Relaxed point defects in Cu3Sn (Cmcm)

Each is one defect in a periodic cell, named by the atoms that it adds and removes. Nearby atoms may have rearranged, and its site needn't be the most stable one. Unless it was free, the lattice is the bulk crystal's, which may come from another functional.

One Cu vacancy (Cu119Sn40), relaxed in r2SCAN:
159
Lattice="-5.4817 0 -8.5478 5.4817 0 -8.5478 -13.7042 -23.9518 0" pbc="T T T"
Sn -13.777 -20.718 -14.02
Cu -15.022 -23.161 -13.908
Cu -12.412 -23.17 -13.888
Cu -10.981 -20.65 -13.881
Cu -12.36 -18.432 -13.902
Cu -9.599 -18.439 -13.896
Sn -8.224 -16.026 -13.891
Cu -10.97 -15.818 -13.89
Cu -9.574 -13.647 -13.89
Cu -6.861 -13.65 -13.894
Sn -8.218 -11.237 -13.892
Cu -5.479 -11.011 -13.89
Cu -6.865 -8.838 -13.889
Cu -4.084 -8.841 -13.891
Sn -2.733 -6.431 -13.889
Cu -5.474 -6.196 -13.89
Cu -4.074 -4.032 -13.888
Cu -1.395 -4.031 -13.892
Sn -2.735 -1.616 -13.88
Cu -0.002 -1.409 -13.898
Cu -13.705 -22.444 -11.783
Sn -10.971 -22.317 -11.762
Cu -12.356 -19.939 -11.788
Cu -8.234 -17.749 -11.767
Sn -10.989 -17.538 -11.772
Cu -6.839 -15.128 -11.751
Cu -8.226 -12.961 -11.753
Sn -5.483 -12.737 -11.753
Cu -6.832 -10.326 -11.753
Cu -4.125 -10.323 -11.753
Cu -2.735 -8.146 -11.754
Sn -5.475 -7.935 -11.753
Cu -4.114 -5.521 -11.752
Cu -1.355 -5.526 -11.754
Cu -2.734 -3.319 -11.753
Sn 0.006 -3.161 -11.761
Cu -1.286 -0.713 -11.762
Cu 1.289 -0.721 -11.757
Cu -9.629 -19.922 -11.729
Cu -9.617 -15.138 -11.747
Cu -17.894 -23.17 -9.618
Cu -14.986 -23.209 -9.62
Cu -12.4 -23.197 -9.619
Cu -9.54 -23.161 -9.598
Sn -13.719 -20.776 -9.629
Cu -16.463 -20.65 -9.626
Cu -10.992 -20.623 -9.627
Cu -15.081 -18.439 -9.611
Cu -12.336 -18.43 -9.612
Cu -9.605 -18.405 -9.643
Cu -6.878 -18.432 -9.604
Sn -13.706 -16.026 -9.616
Sn -8.227 -16.031 -9.594
Cu -10.967 -15.847 -9.609
Cu -5.488 -15.818 -9.616
Cu -9.583 -13.651 -9.618
Cu -12.343 -13.65 -9.612
Cu -6.873 -13.636 -9.617
Cu -4.092 -13.647 -9.617
Sn -8.221 -11.232 -9.617
Sn -2.736 -11.237 -9.615
Cu -10.961 -11.011 -9.616
Cu -5.478 -11.011 -9.617
Cu -9.566 -8.841 -9.616
Cu -6.866 -8.837 -9.617
Cu -4.083 -8.843 -9.616
Cu -1.384 -8.838 -9.618
Sn -8.215 -6.431 -9.618
Sn -2.729 -6.434 -9.616
Cu -5.474 -6.195 -9.615
Cu 0.008 -6.196 -9.616
Cu -6.876 -4.031 -9.614
Cu -4.067 -4.037 -9.616
Cu -1.389 -4.029 -9.618
Cu 1.408 -4.032 -9.619
Sn -2.735 -1.616 -9.624
Sn 2.747 -1.616 -9.627
Cu -5.484 -1.409 -9.608
Cu 0.009 -1.447 -9.618
Sn -8.295 -20.718 -9.487
Cu -13.706 -22.506 -7.479
Cu -8.214 -22.543 -7.479
Sn -16.439 -22.341 -7.479
Sn -10.957 -22.225 -7.479
Cu -15.093 -19.915 -7.479
Cu -12.374 -19.922 -7.479
Cu -6.726 -19.928 -7.479
Cu -8.245 -17.877 -7.479
Cu -13.7 -17.732 -7.479
Sn -10.913 -17.628 -7.479
Sn -5.493 -17.511 -7.479
Cu -12.291 -15.179 -7.479
Cu -9.642 -15.116 -7.479
Cu -6.831 -15.106 -7.479
Cu -4.132 -15.12 -7.479
Cu -8.227 -12.952 -7.479
Cu -2.728 -12.975 -7.479
Sn -10.968 -12.732 -7.479
Sn -5.478 -12.728 -7.479
Cu -9.607 -10.319 -7.479
Cu -6.834 -10.321 -7.479
Cu -4.126 -10.319 -7.479
Cu -1.349 -10.323 -7.479
Cu -8.217 -8.139 -7.479
Cu -2.734 -8.144 -7.479
Sn -5.475 -7.932 -7.479
Sn 0.006 -7.932 -7.479
Cu -6.843 -5.525 -7.479
Cu -4.109 -5.519 -7.479
Cu -1.357 -5.52 -7.479
Cu 1.373 -5.516 -7.479
Cu -2.736 -3.303 -7.479
Cu 2.748 -3.301 -7.479
Sn -5.476 -3.167 -7.479
Sn 0.013 -3.164 -7.479
Cu -4.177 -0.754 -7.479
Cu -1.284 -0.753 -7.479
Cu 1.333 -0.71 -7.479
Cu 4.145 -0.742 -7.479
Sn -8.227 -16.031 -5.365
Cu -14.986 -23.209 -5.339
Cu -12.4 -23.197 -5.34
Sn -13.719 -20.776 -5.33
Cu -10.992 -20.623 -5.332
Cu -12.336 -18.43 -5.347
Cu -9.605 -18.405 -5.316
Cu -10.967 -15.847 -5.35
Cu -9.583 -13.651 -5.341
Cu -6.873 -13.636 -5.342
Sn -8.221 -11.232 -5.342
Cu -5.478 -11.011 -5.341
Cu -6.866 -8.837 -5.342
Cu -4.083 -8.843 -5.342
Sn -2.729 -6.434 -5.342
Cu -5.474 -6.195 -5.344
Cu -4.067 -4.037 -5.343
Cu -1.389 -4.029 -5.34
Sn -2.735 -1.616 -5.335
Cu 0.009 -1.447 -5.341
Cu -13.705 -22.444 -3.176
Sn -10.971 -22.317 -3.197
Cu -12.356 -19.939 -3.171
Cu -9.629 -19.922 -3.23
Cu -8.234 -17.749 -3.192
Sn -10.989 -17.538 -3.187
Cu -9.617 -15.138 -3.212
Cu -6.839 -15.128 -3.208
Cu -8.226 -12.961 -3.205
Sn -5.483 -12.737 -3.206
Cu -6.832 -10.326 -3.205
Cu -4.125 -10.323 -3.206
Cu -2.735 -8.146 -3.204
Sn -5.475 -7.935 -3.206
Cu -4.114 -5.521 -3.206
Cu -1.355 -5.526 -3.204
Cu -2.734 -3.319 -3.206
Sn 0.006 -3.161 -3.197
Cu -1.286 -0.713 -3.197
Cu 1.289 -0.721 -3.201

One Sn vacancy (Cu120Sn39), relaxed in r2SCAN:
159
Lattice="-5.4817 0 -8.5478 5.4817 0 -8.5478 -13.7042 -23.9518 0" pbc="T T T"
Cu -6.78 -8.735 -13.959
Cu -5.454 -6.305 -13.955
Cu -15.012 -23.217 -13.892
Cu -12.407 -23.209 -13.893
Sn -13.714 -20.773 -13.884
Cu -10.974 -20.618 -13.891
Cu -12.352 -18.408 -13.889
Cu -9.589 -18.416 -13.892
Sn -8.234 -15.992 -13.888
Cu -10.975 -15.765 -13.889
Cu -9.576 -13.587 -13.891
Cu -6.881 -13.582 -13.895
Sn -8.21 -11.149 -13.919
Cu -5.487 -10.952 -13.877
Cu -4.175 -8.749 -13.948
Sn -2.743 -6.433 -13.884
Cu -4.112 -4.091 -13.891
Cu -1.402 -4.074 -13.902
Sn -2.743 -1.66 -13.901
Cu -0.001 -1.456 -13.89
Cu -13.713 -22.531 -11.756
Sn -10.971 -22.332 -11.755
Cu -9.642 -19.9 -11.758
Cu -8.234 -17.739 -11.755
Sn -10.977 -17.488 -11.753
Cu -9.624 -15.066 -11.754
Cu -6.848 -15.067 -11.757
Cu -8.233 -12.877 -11.761
Cu -6.866 -10.263 -11.763
Cu -2.732 -3.335 -11.769
Sn 0.025 -3.221 -11.79
Cu 1.297 -0.771 -11.753
Cu -12.312 -19.904 -11.748
Sn -5.493 -12.672 -11.746
Cu -4.109 -10.27 -11.749
Cu -2.744 -8.056 -11.716
Sn -5.477 -7.933 -11.732
Cu -4.06 -5.574 -11.704
Cu -1.358 -5.561 -11.724
Cu -1.306 -0.785 -11.75
Cu -1.365 -4.046 -9.653
Cu -17.888 -23.209 -9.616
Cu -14.994 -23.242 -9.62
Cu -12.413 -23.244 -9.614
Cu -9.531 -23.217 -9.617
Sn -13.716 -20.792 -9.616
Sn -8.232 -20.773 -9.625
Cu -16.456 -20.618 -9.617
Cu -10.973 -20.625 -9.617
Cu -15.07 -18.416 -9.617
Cu -12.354 -18.413 -9.618
Cu -9.595 -18.413 -9.617
Cu -6.87 -18.408 -9.619
Sn -13.715 -15.992 -9.62
Sn -8.233 -15.994 -9.62
Cu -10.976 -15.764 -9.617
Cu -5.493 -15.765 -9.62
Cu -12.362 -13.582 -9.613
Cu -9.581 -13.592 -9.619
Cu -6.888 -13.591 -9.619
Cu -4.095 -13.587 -9.618
Sn -8.25 -11.173 -9.606
Sn -2.729 -11.149 -9.589
Cu -10.969 -10.952 -9.632
Cu -5.492 -10.936 -9.612
Cu -6.927 -8.807 -9.61
Cu -4.061 -8.775 -9.608
Cu -9.657 -8.749 -9.56
Sn -8.225 -6.433 -9.624
Cu 0.028 -6.305 -9.553
Cu -5.454 -6.227 -9.622
Cu -6.884 -4.074 -9.606
Cu -4.034 -4.073 -9.597
Cu 1.37 -4.091 -9.617
Sn -2.742 -1.65 -9.6
Sn 2.739 -1.66 -9.607
Cu -5.483 -1.456 -9.618
Cu -0.002 -1.516 -9.609
Cu -1.298 -8.735 -9.55
Sn -2.625 -6.389 -9.443
Cu -13.7 -22.552 -7.48
Cu -8.229 -22.484 -7.48
Sn -16.437 -22.324 -7.48
Sn -10.985 -22.334 -7.48
Cu -15.115 -19.896 -7.48
Cu -12.319 -19.902 -7.48
Cu -9.636 -19.906 -7.48
Cu -6.832 -19.905 -7.48
Cu -13.713 -17.727 -7.48
Cu -8.235 -17.734 -7.48
Sn -10.976 -17.497 -7.48
Sn -5.495 -17.493 -7.48
Cu -12.325 -15.083 -7.48
Cu -9.626 -15.082 -7.48
Cu -6.844 -15.08 -7.48
Cu -4.149 -15.075 -7.48
Cu -8.231 -12.907 -7.48
Cu -2.755 -12.907 -7.48
Sn -10.968 -12.689 -7.48
Sn -5.499 -12.676 -7.48
Cu -6.911 -10.259 -7.48
Cu -4.143 -10.279 -7.48
Cu -9.682 -10.216 -7.48
Cu -1.24 -10.221 -7.48
Cu -2.676 -8.173 -7.48
Cu -8.346 -8.064 -7.48
Sn -5.501 -7.942 -7.48
Cu -0.001 -7.922 -7.48
Cu 1.391 -5.661 -7.48
Cu -6.833 -5.538 -7.48
Cu -4.222 -5.53 -7.48
Cu -2.725 -3.407 -7.48
Sn -0.056 -3.365 -7.48
Cu 2.703 -3.368 -7.48
Sn -5.485 -3.166 -7.48
Cu -1.292 -0.787 -7.48
Cu 1.273 -0.843 -7.48
Cu -4.193 -0.733 -7.48
Cu 4.186 -0.739 -7.48
Sn -2.625 -6.389 -5.518
Sn -8.25 -11.173 -5.354
Cu -6.927 -8.807 -5.351
Cu -4.061 -8.775 -5.353
Cu -4.034 -4.073 -5.364
Sn -2.742 -1.65 -5.361
Cu -0.002 -1.516 -5.352
Cu -14.994 -23.242 -5.341
Cu -12.413 -23.244 -5.347
Sn -13.716 -20.792 -5.345
Cu -10.973 -20.625 -5.344
Cu -12.354 -18.413 -5.343
Cu -9.595 -18.413 -5.344
Sn -8.233 -15.994 -5.34
Cu -10.976 -15.764 -5.344
Cu -9.581 -13.592 -5.342
Cu -6.888 -13.591 -5.341
Cu -5.492 -10.936 -5.348
Cu -5.454 -6.227 -5.339
Cu -1.365 -4.046 -5.308
Cu -4.06 -5.574 -3.257
Cu -13.713 -22.531 -3.205
Sn -10.971 -22.332 -3.206
Cu -12.312 -19.904 -3.212
Cu -9.642 -19.9 -3.203
Cu -8.234 -17.739 -3.206
Sn -10.977 -17.488 -3.208
Cu -9.624 -15.066 -3.207
Cu -6.848 -15.067 -3.203
Cu -8.233 -12.877 -3.199
Sn -5.493 -12.672 -3.215
Cu -6.866 -10.263 -3.198
Cu -4.109 -10.27 -3.211
Cu -2.744 -8.056 -3.245
Sn -5.477 -7.933 -3.229
Cu -1.358 -5.561 -3.237
Cu -2.732 -3.335 -3.192
Sn 0.025 -3.221 -3.171
Cu -1.306 -0.785 -3.211
Cu 1.297 -0.771 -3.208
